Relaxed structures: Sb(0001) on LaAlO3(10−14) (rhombohedral perovskite structure)

The metal film is strained to fit the substrate, and the learned potential PET-MAD placed it. DFT then relaxed the substrate's upper half and the film's two nearest planes, with the rest of the film rigid.

The strained film alone (48 Sb atoms), relaxed in r2SCAN+rVV10:
48
Lattice="-6.1739 -4.3695 0 9.2775 -13.1086 0 0 0 33.1498" pbc="T T F"
Sb 2.591 -13.383 18.215
Sb 6.832 -12.828 18.215
Sb 0.268 -10.101 18.207
Sb 4.52 -9.558 18.214
Sb -2.051 -6.823 18.212
Sb 2.197 -6.278 18.211
Sb -4.372 -3.542 18.216
Sb -0.124 -3.001 18.209
Sb 2.68 -15.772 19.784
Sb 0.365 -12.493 19.774
Sb 4.608 -11.949 19.783
Sb -1.958 -9.218 19.775
Sb 2.288 -8.673 19.773
Sb -4.279 -5.941 19.775
Sb -0.031 -5.395 19.776
Sb -2.347 -2.115 19.776
Sb 4.547 -14.452 22.304
Sb 2.228 -11.175 22.304
Sb 6.474 -10.628 22.304
Sb -0.092 -7.897 22.304
Sb 4.155 -7.351 22.304
Sb -2.411 -4.62 22.304
Sb 1.836 -4.074 22.304
Sb -0.484 -0.797 22.304
Sb 2.358 -13.541 23.814
Sb 6.605 -12.995 23.814
Sb 0.039 -10.264 23.814
Sb 4.286 -9.718 23.814
Sb -2.28 -6.987 23.814
Sb 1.966 -6.441 23.814
Sb -4.6 -3.71 23.814
Sb -0.353 -3.164 23.814
Sb 2.489 -15.908 26.085
Sb 0.17 -12.631 26.085
Sb 4.416 -12.085 26.085
Sb -2.15 -9.354 26.085
Sb 2.097 -8.808 26.085
Sb -4.469 -6.077 26.085
Sb -0.222 -5.531 26.085
Sb -2.542 -2.254 26.085
Sb 4.547 -14.452 27.595
Sb 2.228 -11.175 27.595
Sb 6.474 -10.628 27.595
Sb -0.092 -7.897 27.595
Sb 4.155 -7.351 27.595
Sb -2.411 -4.62 27.595
Sb 1.836 -4.074 27.595
Sb -0.484 -0.797 27.595

The substrate's slab alone (24 Al, 24 La and 72 O atoms), relaxed in r2SCAN+rVV10:
120
Lattice="-6.1739 -4.3695 0 9.2775 -13.1086 0 0 0 33.1498" pbc="T T F"
O 2.152 -16.096 5.5
O 4.085 -12.281 5.5
O -0.94 -11.727 5.5
O 0.993 -7.912 5.5
O -4.033 -7.357 5.5
O -2.1 -3.542 5.5
La 3.097 -14.195 6.442
La 6.193 -12.022 6.442
La 0.005 -9.826 6.442
La 3.1 -7.653 6.442
La -3.088 -5.456 6.442
La 0.007 -3.283 6.442
O 7.713 -14.164 6.476
O 1.583 -12.048 6.476
O 4.621 -9.794 6.476
O -1.509 -7.679 6.476
O 1.528 -5.425 6.476
O -4.602 -3.309 6.476
Al 2.987 -17.292 6.59
Al -0.106 -12.923 6.59
Al 3.235 -11.097 6.59
Al -3.198 -8.553 6.59
Al 0.142 -6.727 6.59
Al -2.95 -2.358 6.59
O 5.333 -14.144 7.612
O 6.984 -9.931 7.612
O 2.24 -9.774 7.612
O 3.892 -5.561 7.612
O -0.852 -5.405 7.612
O 0.799 -1.192 7.612
O 2.466 -16.459 8.087
O -0.627 -12.09 8.087
O 3.847 -11.865 8.087
O -3.719 -7.72 8.087
O 0.755 -7.495 8.087
O -2.338 -3.126 8.087
Al 1.568 -15.279 9.183
O 3.052 -14.104 9.175
Al 4.662 -13.104 9.183
O 6.263 -12.094 9.175
La 1.569 -12.007 9.212
Al -1.525 -10.909 9.183
La 4.655 -9.821 9.212
O -0.041 -9.735 9.175
Al 1.569 -8.734 9.183
O 3.17 -7.725 9.175
La -1.523 -7.638 9.212
Al -4.617 -6.54 9.183
La 1.563 -5.452 9.212
O -3.133 -5.365 9.175
Al -1.523 -4.365 9.183
O 0.077 -3.355 9.175
La -4.616 -3.268 9.212
La -1.53 -1.082 9.212
O 5.394 -14.309 10.459
O 2.301 -9.94 10.459
O 6.848 -9.818 10.459
O -0.791 -5.57 10.459
O 3.755 -5.448 10.459
O 0.663 -1.079 10.459
O 2.393 -16.25 10.608
O 4.02 -12.002 10.608
O -0.699 -11.88 10.608
O 0.928 -7.633 10.608
O -3.792 -7.511 10.608
O -2.165 -3.263 10.608
Al 3.124 -17.456 11.883
La 3.124 -14.184 11.854
O 7.697 -14.096 11.891
Al 0.031 -13.087 11.883
O 1.641 -12.086 11.891
La 6.212 -12.001 11.854
Al 3.126 -10.912 11.883
La 0.031 -9.814 11.854
O 4.605 -9.727 11.891
Al -3.061 -8.717 11.883
O -1.451 -7.716 11.891
La 3.12 -7.632 11.854
Al 0.033 -6.542 11.883
La -3.061 -5.445 11.854
O 1.512 -5.357 11.891
O -4.544 -3.347 11.891
La 0.027 -3.262 11.854
Al -3.06 -2.173 11.883
O 5.321 -14.101 12.978
O 7.02 -9.956 12.978
O 2.228 -9.731 12.978
O 3.928 -5.587 12.978
O -0.865 -5.362 12.978
O 0.835 -1.217 12.978
O 2.453 -16.417 13.454
O -0.64 -12.048 13.454
O 3.882 -11.89 13.454
O -3.732 -7.678 13.454
O 0.79 -7.521 13.454
O -2.303 -3.151 13.454
Al 1.458 -15.095 14.474
Al 4.798 -13.269 14.474
Al -1.635 -10.726 14.474
Al 1.706 -8.899 14.474
Al -4.727 -6.356 14.474
Al -1.387 -4.53 14.474
La 7.766 -14.17 14.624
O 3.11 -14.143 14.587
La 1.595 -11.997 14.623
O 6.245 -12.027 14.588
O 0.017 -9.774 14.587
La 4.674 -9.8 14.624
O 3.153 -7.658 14.588
La -1.497 -7.628 14.623
O -3.075 -5.404 14.587
La 1.581 -5.431 14.624
La -4.59 -3.258 14.623
O 0.06 -3.288 14.588
O 5.633 -14.464 15.565
O 0.608 -13.911 15.565
O 2.54 -10.095 15.565
O -2.485 -9.542 15.565
O -0.552 -5.725 15.565
O -5.577 -5.172 15.565

The strained film alone (48 Sb atoms), relaxed in r2SCAN+rVV10:
48
Lattice="-6.1739 -4.3695 0 9.2775 -13.1086 0 0 0 33.1498" pbc="T T F"
Sb 2.194 -13.631 17.022
Sb 6.441 -13.085 17.022
Sb -0.125 -10.354 17.022
Sb 4.122 -9.808 17.022
Sb -2.444 -7.077 17.022
Sb 1.802 -6.531 17.022
Sb -4.764 -3.8 17.022
Sb -0.517 -3.254 17.022
Sb 2.283 -16.03 18.596
Sb -0.036 -12.753 18.596
Sb 4.21 -12.207 18.596
Sb -2.356 -9.476 18.596
Sb 1.891 -8.93 18.596
Sb -4.675 -6.199 18.596
Sb -0.428 -5.653 18.596
Sb -2.748 -2.376 18.596
Sb 4.183 -14.691 21.195
Sb 1.864 -11.414 21.195
Sb 6.111 -10.868 21.195
Sb -0.455 -8.137 21.195
Sb 3.791 -7.591 21.195
Sb -2.775 -4.86 21.195
Sb 1.472 -4.314 21.195
Sb -0.848 -1.036 21.195
Sb 1.995 -13.781 22.706
Sb 6.241 -13.235 22.706
Sb -0.325 -10.504 22.706
Sb 3.922 -9.958 22.706
Sb -2.644 -7.227 22.706
Sb 1.603 -6.68 22.706
Sb -4.963 -3.949 22.706
Sb -0.717 -3.403 22.706
Sb 4.053 -12.324 24.977
Sb 8.299 -11.778 24.977
Sb 1.733 -9.047 24.977
Sb 5.98 -8.501 24.977
Sb -0.586 -5.77 24.977
Sb 3.661 -5.224 24.977
Sb -2.906 -2.493 24.977
Sb 1.341 -1.947 24.977
Sb 4.183 -14.691 26.487
Sb 1.864 -11.414 26.487
Sb 6.111 -10.868 26.487
Sb -0.455 -8.137 26.487
Sb 3.791 -7.591 26.487
Sb -2.775 -4.86 26.487
Sb 1.472 -4.314 26.487
Sb -0.848 -1.036 26.487
